Relaxed structures from a DFT study of Co substituting for Ni at the (110) twin boundary in MnP-type NiSi

They can include metastable forms and reference structures, such as a clean host or a free molecule. Learned potentials proposed many of the starting structures, and made any amorphous part.

A slab (CoNi71Si72), relaxed in r2SCAN with the first 24 atoms held:
144
Lattice="5.5689 6.1081 0 -5.5689 6.1081 0 0 0 37.12" pbc="T T F"
Si -1.821 2.359 17.306
Si -1.821 8.467 17.306
Ni 0.339 1.717 17.931
Ni -2.386 4.613 17.909
Ni 3.183 4.613 17.909
Ni 0.339 7.825 17.931
Si 1.032 3.9 18.268
Si 1.032 10.008 18.268
Si -3.737 6.305 18.835
Si 1.832 6.305 18.835
Ni -0.304 5.476 19.248
Ni -3.089 8.527 19.225
Ni 2.48 8.527 19.225
Ni -0.304 11.584 19.248
Si -0.96 3.261 19.644
Si -0.96 9.369 19.644
Si -1.754 6.962 20.218
Si 3.815 6.962 20.218
Ni -2.452 4.786 20.535
Ni 3.117 4.786 20.535
Ni 0.395 1.574 20.56
Ni 0.395 7.682 20.56
Si -4.607 5.432 21.175
Si 0.962 5.431 21.175
Si -1.678 5.716 6.491
Si 3.891 5.716 6.491
Ni 0.267 0.666 6.888
Ni -2.466 3.628 6.942
Ni 3.103 3.628 6.942
Ni 0.267 6.774 6.888
Si 0.972 2.784 7.088
Si 0.972 8.892 7.089
Si -3.854 5.219 7.542
Si 1.715 5.219 7.542
Ni -3.097 7.356 8.02
Ni 2.472 7.356 8.02
Ni -0.347 4.449 8.071
Ni -0.347 10.557 8.071
Si -0.966 6.74 8.691
Si 4.603 6.74 8.691
Si -1.859 2.969 8.978
Si -1.859 9.077 8.978
Ni 0.361 2.301 9.463
Ni -2.452 5.244 9.476
Ni 3.117 5.244 9.476
Ni 0.361 8.409 9.463
Si 0.935 4.536 9.973
Si 0.935 10.644 9.973
Si -3.68 6.993 10.335
Si 1.888 6.993 10.335
Ni 2.45 3.13 10.918
Ni -0.332 6.241 10.873
Ni 5.237 6.241 10.872
Ni 2.45 9.238 10.918
Si -0.926 2.394 11.378
Si -0.926 8.502 11.378
Si -1.857 4.844 11.763
Si 3.712 4.844 11.763
Ni 0.348 4.104 12.25
Ni -2.438 7.095 12.316
Ni 3.131 7.095 12.316
Ni 0.348 10.212 12.25
Si -4.627 6.37 12.77
Si 0.942 6.37 12.77
Si 1.857 2.697 13.176
Si 1.857 8.805 13.176
Ni -0.329 1.974 13.664
Ni -3.115 4.958 13.698
Ni 2.454 4.958 13.698
Ni -0.329 8.082 13.664
Si -0.923 4.232 14.151
Si -0.923 10.34 14.151
Si -1.835 6.657 14.596
Si 3.734 6.657 14.596
Ni -5.215 5.936 15.037
Ni 0.354 5.936 15.037
Ni -2.43 2.811 15.074
Ni -2.43 8.919 15.074
Si 0.942 2.056 15.608
Si 0.942 8.164 15.608
Si -3.677 4.532 15.966
Si 1.892 4.532 15.966
Ni -0.319 3.791 16.379
Ni -0.319 9.899 16.379
Ni -3.121 6.759 16.514
Ni 2.448 6.759 16.513
Si -0.886 6.076 17
Si 4.683 6.076 17
Si 1.899 3.034 21.47
Si 1.895 9.143 21.465
Ni -0.34 3.722 21.956
Ni -0.345 9.833 21.955
Ni -3.105 6.86 22.118
Ni 2.463 6.861 22.107
Si -0.891 1.494 22.507
Si -0.892 7.603 22.509
Si -1.836 5.128 22.858
Si 3.728 5.13 22.865
Ni -2.435 2.901 23.425
Ni -5.214 5.886 23.407
Ni 0.351 5.88 23.41
Ni -2.436 9.01 23.434
Si 0.958 3.626 23.865
Si 0.951 9.733 23.859
Si 1.848 7.315 24.333
Si -3.715 7.317 24.36
Ni -0.327 1.935 24.761
Ni -3.115 5.064 24.778
Ni 2.457 5.063 24.797
Ni -0.338 8.044 24.76
Si -0.926 5.806 25.331
Si 4.637 5.796 25.314
Si -1.847 3.35 25.667
Si -1.875 9.438 25.696
Ni 0.364 4.093 26.107
Ni 0.334 10.175 26.107
Ni 3.133 7.202 26.216
Ni -2.44 7.189 26.26
Si 0.918 7.923 26.711
Si 0.879 1.832 26.76
Si -3.754 5.48 27.044
Si 1.865 5.487 27.114
Ni 2.438 3.231 27.617
Ni -0.29 6.194 27.614
Ni 5.228 6.174 27.6
Ni 2.447 9.354 27.563
Si -0.962 3.959 27.981
Si -0.964 10.076 28.005
Si 3.744 7.601 28.499
Si -1.748 7.657 28.544
Ni -2.424 5.494 28.823
Co 0.268 2.337 28.947
Ni 0.359 8.464 28.89
Ni 3.137 5.4 28.984
Si -4.501 6.316 29.464
Si 1.04 6.288 29.561
Si 1.653 3.883 29.857
Si 1.878 10.023 29.853
Ni -0.394 4.69 30.015
Ni -0.202 10.754 30.003
Ni -3.19 7.906 30.153
Ni 2.374 7.891 30.185
Si -1.34 2.815 30.573
Si -1.612 9.291 30.618
